Relaxed surfaces of Ti7TaN8 (Fm-3m)

Miller indices refer to the conventional cell with roughly a = 8.5 Å. A slab's termination, or an adsorbate's site, needn't be the most stable one. Unless it was free, the lattice is the bulk crystal's, which may come from another functional.

A (100) slab (24 N, 3 Ta and 21 Ti atoms), relaxed in PBEsol with the first 16 atoms held:
48
Lattice="5.9805 0 0 0 5.9805 0 0 0 25.491" pbc="T T F"
N 0 0 11.717
N 2.99 0 11.698
Ti 1.495 1.495 11.698
Ti 4.485 1.495 11.698
N 0 2.99 11.698
N 2.99 2.99 11.679
Ti 1.495 4.485 11.698
Ti 4.485 4.485 11.698
Ti 0 0 13.812
Ti 2.99 0 13.812
N 1.482 1.482 13.812
N 4.499 1.482 13.812
Ti 0 2.99 13.812
Ta 2.99 2.99 13.812
N 1.482 4.499 13.812
N 4.499 4.499 13.812
N 0 0 7.392
N 2.99 0 7.433
N 0 2.99 7.433
N 2.99 2.99 7.421
Ti 1.502 1.502 7.601
Ti 4.479 1.502 7.601
Ti 1.502 4.479 7.601
Ti 4.479 4.479 7.601
Ta 0 0 9.598
Ti 2.99 0 9.616
N 1.513 1.513 9.581
N 4.468 1.513 9.581
Ti 0 2.99 9.616
Ti 2.99 2.99 9.613
N 1.513 4.468 9.581
N 4.468 4.468 9.581
N 0 0 15.917
N 2.99 0 15.923
Ti 1.502 1.502 15.894
Ti 4.478 1.502 15.894
N 0 2.99 15.923
Ti 1.502 4.478 15.894
Ti 4.478 4.478 15.894
N 2.99 2.99 15.951
Ta 0 0 17.907
Ti 2.99 0 17.893
Ti 0 2.99 17.893
Ti 2.99 2.99 17.906
N 1.497 1.497 18.116
N 4.483 1.497 18.116
N 1.497 4.483 18.116
N 4.483 4.483 18.116
